Relaxed surfaces of U2Co6Al19 (C2/m)

Miller indices refer to the conventional cell with roughly a = 17.5 Å, b = 12.0 Å, c = 8.2 Å, beta = 103.9°. A slab's termination, or an adsorbate's site, needn't be the most stable one. Unless it was free, the lattice is the bulk crystal's, which may come from another functional.

A (110) slab (38 Al, 12 Co and 4 U atoms, net moment 10.4 μB), relaxed in RPBE with the first 35 atoms held:
54
Lattice="8.2114 0 0 2.1187 10.4841 0 0 0 25.1571" pbc="T T F"
Al 3.047 4.403 6.777
Al 7.16 1.88 7.25
Al 3.064 1.743 7.376
U 7.353 9.94 7.353
U 3.001 9.973 7.37
Al 3.078 6.97 7.595
Co 5.042 3.208 7.731
Co 1.077 3.192 7.759
Al 7.154 6.962 7.754
Al 5.055 5.424 8.674
Al 9.286 5.443 8.674
Co 9.23 7.931 8.716
Co 5.117 7.862 8.768
Al 7.171 3.809 9.052
Al 5.212 1.731 9.415
Al 3.056 3.683 9.357
Al 0.899 1.704 9.45
Al 5.159 10.216 9.579
Al 9.25 10.152 9.748
Co 3.07 6.122 10.023
Co 7.18 6.088 10.047
Al 3.117 8.557 10.046
Al 7.162 8.533 10.071
Al 5.094 7.034 11.121
Al 9.261 7.066 11.106
Co 5.055 0.282 11.196
Co 1.079 0.222 11.264
Al 3.04 1.745 11.406
Al 7.177 1.525 11.604
U 0.918 3.909 11.585
U 5.192 3.905 11.588
Al 5.346 9.63 12.382
Al 3.052 6.039 12.528
Al 7.173 6.22 12.524
Al 8.211 9.29 12.7
Al 2.873 8.809 12.859
Al 4.996 1.236 13.474
Co 5.019 7.384 13.547
Al 1.048 1.053 13.571
Al 3.028 3.326 13.629
Co 9.215 7.34 13.588
Al 7.153 3.278 13.689
Al 5.218 5.271 14.638
Al 9.061 5.249 14.664
Al 7.086 7.672 14.743
Co 0.986 2.953 15.098
Co 5.075 2.962 15.103
Al 3.046 7.023 15.091
Al 4.635 9.327 15.119
Al 9.666 9.241 15.224
Al 7.058 1.287 15.547
Al 3.039 1.416 15.616
Al 3.031 4.11 16.097
Al 7.142 3.823 16.229

A (110) slab with H added as an adsorbate (38 Al, 12 Co, 1 H and 4 U atoms, net moment 10.2 μB), relaxed in RPBE with the first 35 atoms held:
55
Lattice="8.2114 0 0 2.1187 10.4841 0 0 0 25.1571" pbc="T T F"
Al 7.141 3.832 6.428
Al 3.033 4.117 6.56
Al 3.043 1.425 7.035
Al 7.056 1.293 7.106
Al 9.642 9.24 7.406
Al 4.648 9.336 7.527
Co 0.987 2.963 7.554
Co 5.076 2.968 7.554
Al 3.047 7.032 7.566
Al 7.086 7.674 7.913
Al 5.219 5.278 8.018
Al 9.062 5.256 7.992
Al 3.029 3.331 9.027
Al 7.154 3.282 8.967
Al 1.054 1.077 9.087
Co 9.217 7.348 9.066
Co 5.018 7.391 9.108
Al 4.996 1.238 9.181
Al 2.865 8.876 9.743
Al 8.211 9.29 9.957
Al 3.052 6.039 10.129
Al 7.173 6.22 10.133
Al 5.346 9.63 10.275
Al 7.177 1.525 11.053
U 0.918 3.909 11.072
U 5.192 3.905 11.069
Al 3.04 1.745 11.251
Co 1.079 0.222 11.393
Co 5.055 0.282 11.462
Al 5.094 7.034 11.536
Al 9.261 7.066 11.551
Co 3.07 6.122 12.634
Co 7.18 6.088 12.61
Al 7.162 8.533 12.586
Al 3.117 8.557 12.611
Al 9.258 10.157 12.848
Al 5.166 10.229 13.111
Al 0.896 1.712 13.18
Al 5.224 1.735 13.236
Al 3.054 3.679 13.298
Al 7.175 3.832 13.58
Co 5.123 7.848 13.867
Co 9.233 7.944 13.929
Al 5.054 5.42 13.99
Al 9.288 5.448 13.988
Co 1.073 3.179 14.892
Co 5.043 3.196 14.926
Al 7.153 6.987 14.897
Al 3.085 6.992 15.05
Al 3.064 1.747 15.295
U 2.944 10.012 15.28
U 7.406 9.972 15.3
Al 7.161 1.974 15.409
Al 3.046 4.407 15.877
H 7.16 0.322 16.334

A (110) slab with H added as an adsorbate (38 Al, 12 Co, 1 H and 4 U atoms, net moment 10.3 μB), relaxed in RPBE with the first 35 atoms held:
55
Lattice="8.2114 0 0 2.1187 10.4841 0 0 0 25.1571" pbc="T T F"
Al 7.141 3.832 6.428
Al 3.033 4.117 6.56
Al 3.043 1.425 7.035
Al 7.056 1.293 7.106
Al 9.642 9.24 7.406
Al 4.648 9.336 7.527
Co 0.987 2.963 7.554
Co 5.076 2.968 7.554
Al 3.047 7.032 7.566
Al 7.086 7.674 7.913
Al 5.219 5.278 8.018
Al 9.062 5.256 7.992
Al 3.029 3.331 9.027
Al 7.154 3.282 8.967
Al 1.054 1.077 9.087
Co 9.217 7.348 9.066
Co 5.018 7.391 9.108
Al 4.996 1.238 9.181
Al 2.865 8.876 9.743
Al 8.211 9.29 9.957
Al 3.052 6.039 10.129
Al 7.173 6.22 10.133
Al 5.346 9.63 10.275
Al 7.177 1.525 11.053
U 0.918 3.909 11.072
U 5.192 3.905 11.069
Al 3.04 1.745 11.251
Co 1.079 0.222 11.393
Co 5.055 0.282 11.462
Al 5.094 7.034 11.536
Al 9.261 7.066 11.551
Co 3.07 6.122 12.634
Co 7.18 6.088 12.61
Al 7.162 8.533 12.586
Al 3.117 8.557 12.611
Al 9.264 10.165 12.857
Al 5.165 10.233 13.109
Al 0.896 1.693 13.209
Al 5.236 1.733 13.237
Al 3.053 3.69 13.297
Al 7.168 3.819 13.614
Al 9.278 5.465 13.942
Co 5.11 7.856 13.885
Al 5.06 5.424 13.966
Co 9.234 7.953 13.954
Co 1.095 3.235 14.91
Co 5.011 3.206 14.921
Al 7.145 6.972 14.9
Al 3.082 6.955 15.074
Al 3.083 1.696 15.239
U 7.409 9.943 15.281
U 2.95 9.96 15.297
Al 7.162 1.921 15.439
Al 3.042 4.4 15.889
H 1.408 3.528 16.429

A (110) slab (38 Al, 12 Co and 4 U atoms, net moment 10.5 μB), relaxed in RPBE with the first 35 atoms held:
54
Lattice="8.2114 0 0 2.1187 10.4841 0 0 0 25.1571" pbc="T T F"
Al 7.141 3.832 6.428
Al 3.033 4.117 6.56
Al 3.043 1.425 7.035
Al 7.056 1.293 7.106
Al 9.642 9.24 7.406
Al 4.648 9.336 7.527
Co 0.987 2.963 7.554
Co 5.076 2.968 7.554
Al 3.047 7.032 7.566
Al 7.086 7.674 7.913
Al 5.219 5.278 8.018
Al 9.062 5.256 7.992
Al 3.029 3.331 9.027
Al 7.154 3.282 8.967
Al 1.054 1.077 9.087
Co 9.217 7.348 9.066
Co 5.018 7.391 9.108
Al 4.996 1.238 9.181
Al 2.865 8.876 9.743
Al 8.211 9.29 9.957
Al 3.052 6.039 10.129
Al 7.173 6.22 10.133
Al 5.346 9.63 10.275
Al 7.177 1.525 11.053
U 0.918 3.909 11.072
U 5.192 3.905 11.069
Al 3.04 1.745 11.251
Co 1.079 0.222 11.393
Co 5.055 0.282 11.462
Al 5.094 7.034 11.536
Al 9.261 7.066 11.551
Co 3.07 6.122 12.634
Co 7.18 6.088 12.61
Al 7.162 8.533 12.586
Al 3.117 8.557 12.611
Al 9.258 10.16 12.85
Al 5.169 10.239 13.117
Al 0.893 1.709 13.184
Al 5.227 1.737 13.238
Al 3.058 3.683 13.294
Al 7.175 3.813 13.6
Co 5.12 7.858 13.877
Co 9.232 7.951 13.942
Al 5.055 5.427 13.987
Al 9.289 5.451 13.986
Co 1.084 3.191 14.887
Co 5.04 3.21 14.924
Al 7.152 6.976 14.901
Al 3.084 6.984 15.057
Al 3.069 1.741 15.274
U 7.411 9.949 15.296
U 2.958 9.993 15.277
Al 7.164 1.919 15.427
Al 3.047 4.41 15.875

A (110) slab with CO added as an adsorbate (38 Al, 1 C, 12 Co, 1 O and 4 U atoms, net moment 0.8 μB), relaxed in RPBE with the first 35 atoms held:
56
Lattice="8.2114 0 0 2.1187 10.4841 0 0 0 25.1571" pbc="T T F"
Al 7.141 3.832 6.428
Al 3.033 4.117 6.56
Al 3.043 1.425 7.035
Al 7.056 1.293 7.106
Al 9.642 9.24 7.406
Al 4.648 9.336 7.527
Co 0.987 2.963 7.554
Co 5.076 2.968 7.554
Al 3.047 7.032 7.566
Al 7.086 7.674 7.913
Al 5.219 5.278 8.018
Al 9.062 5.256 7.992
Al 3.029 3.331 9.027
Al 7.154 3.282 8.967
Al 1.054 1.077 9.087
Co 9.217 7.348 9.066
Co 5.018 7.391 9.108
Al 4.996 1.238 9.181
Al 2.865 8.876 9.743
Al 8.211 9.29 9.957
Al 3.052 6.039 10.129
Al 7.173 6.22 10.133
Al 5.346 9.63 10.275
Al 7.177 1.525 11.053
U 0.918 3.909 11.072
U 5.192 3.905 11.069
Al 3.04 1.745 11.251
Co 1.079 0.222 11.393
Co 5.055 0.282 11.462
Al 5.094 7.034 11.536
Al 9.261 7.066 11.551
Co 3.07 6.122 12.634
Co 7.18 6.088 12.61
Al 7.162 8.533 12.586
Al 3.117 8.557 12.611
Al 9.252 10.144 12.855
Al 5.154 10.226 13.13
Al 0.882 1.697 13.188
Al 5.227 1.723 13.247
Al 3.058 3.683 13.287
Al 7.177 3.816 13.591
Co 5.133 7.841 13.851
Co 9.232 7.917 13.899
Al 5.055 5.424 13.989
Al 9.297 5.449 13.991
Co 1.094 3.191 14.873
Co 5.055 3.206 14.915
Al 7.162 6.996 14.867
Al 3.093 7.04 15.024
Al 3.071 1.766 15.267
U 7.405 9.971 15.393
U 2.848 10.094 15.384
Al 7.187 2.003 15.499
Al 3.06 4.436 15.862
C 7.236 0.071 16.649
O 8.23 10.373 17.358

A (110) slab with Cl added as an adsorbate (38 Al, 1 Cl, 12 Co and 4 U atoms, net moment 10.2 μB), relaxed in RPBE with the first 35 atoms held:
55
Lattice="8.2114 0 0 2.1187 10.4841 0 0 0 25.1571" pbc="T T F"
Al 7.141 3.832 6.428
Al 3.033 4.117 6.56
Al 3.043 1.425 7.035
Al 7.056 1.293 7.106
Al 9.642 9.24 7.406
Al 4.648 9.336 7.527
Co 0.987 2.963 7.554
Co 5.076 2.968 7.554
Al 3.047 7.032 7.566
Al 7.086 7.674 7.913
Al 5.219 5.278 8.018
Al 9.062 5.256 7.992
Al 3.029 3.331 9.027
Al 7.154 3.282 8.967
Al 1.054 1.077 9.087
Co 9.217 7.348 9.066
Co 5.018 7.391 9.108
Al 4.996 1.238 9.181
Al 2.865 8.876 9.743
Al 8.211 9.29 9.957
Al 3.052 6.039 10.129
Al 7.173 6.22 10.133
Al 5.346 9.63 10.275
Al 7.177 1.525 11.053
U 0.918 3.909 11.072
U 5.192 3.905 11.069
Al 3.04 1.745 11.251
Co 1.079 0.222 11.393
Co 5.055 0.282 11.462
Al 5.094 7.034 11.536
Al 9.261 7.066 11.551
Co 3.07 6.122 12.634
Co 7.18 6.088 12.61
Al 7.162 8.533 12.586
Al 3.117 8.557 12.611
Al 9.261 10.157 12.868
Al 5.164 10.22 13.145
Al 0.909 1.686 13.195
Al 5.205 1.717 13.246
Al 3.056 3.679 13.295
Al 7.175 3.827 13.548
Co 5.123 7.848 13.869
Co 9.231 7.921 13.897
Al 5.056 5.423 13.982
Al 9.288 5.445 13.986
Co 1.086 3.189 14.873
Co 5.037 3.209 14.911
Al 7.156 6.983 14.881
Al 3.085 6.985 15.027
Al 3.069 1.737 15.293
Al 7.163 1.983 15.343
U 7.485 9.933 15.391
U 2.886 9.982 15.398
Al 3.045 4.403 15.877
Cl 9.297 9.612 17.505

A (110) slab with OH added as an adsorbate (38 Al, 12 Co, 1 H, 1 O and 4 U atoms, net moment 4.6 μB), relaxed in RPBE with the first 35 atoms held:
56
Lattice="8.2114 0 0 2.1187 10.4841 0 0 0 25.1571" pbc="T T F"
Al 7.141 3.832 6.428
Al 3.033 4.117 6.56
Al 3.043 1.425 7.035
Al 7.056 1.293 7.106
Al 9.642 9.24 7.406
Al 4.648 9.336 7.527
Co 0.987 2.963 7.554
Co 5.076 2.968 7.554
Al 3.047 7.032 7.566
Al 7.086 7.674 7.913
Al 5.219 5.278 8.018
Al 9.062 5.256 7.992
Al 3.029 3.331 9.027
Al 7.154 3.282 8.967
Al 1.054 1.077 9.087
Co 9.217 7.348 9.066
Co 5.018 7.391 9.108
Al 4.996 1.238 9.181
Al 2.865 8.876 9.743
Al 8.211 9.29 9.957
Al 3.052 6.039 10.129
Al 7.173 6.22 10.133
Al 5.346 9.63 10.275
Al 7.177 1.525 11.053
U 0.918 3.909 11.072
U 5.192 3.905 11.069
Al 3.04 1.745 11.251
Co 1.079 0.222 11.393
Co 5.055 0.282 11.462
Al 5.094 7.034 11.536
Al 9.261 7.066 11.551
Co 3.07 6.122 12.634
Co 7.18 6.088 12.61
Al 7.162 8.533 12.586
Al 3.117 8.557 12.611
Al 9.266 10.153 12.866
Al 0.919 1.694 13.189
Al 5.209 1.72 13.248
Al 5.173 10.225 13.155
Al 3.059 3.675 13.3
Al 7.177 3.827 13.55
Co 5.119 7.851 13.861
Co 9.213 7.9 13.869
Al 5.057 5.427 13.978
Al 9.287 5.438 13.988
Co 1.093 3.181 14.882
Co 5.041 3.22 14.91
Al 7.146 6.986 14.885
Al 3.084 7 15.013
Al 3.089 1.741 15.322
Al 7.162 1.979 15.35
U 7.525 9.937 15.39
U 2.903 10.003 15.401
Al 3.05 4.415 15.876
O 9.321 9.513 16.862
H 9.333 8.544 17.01
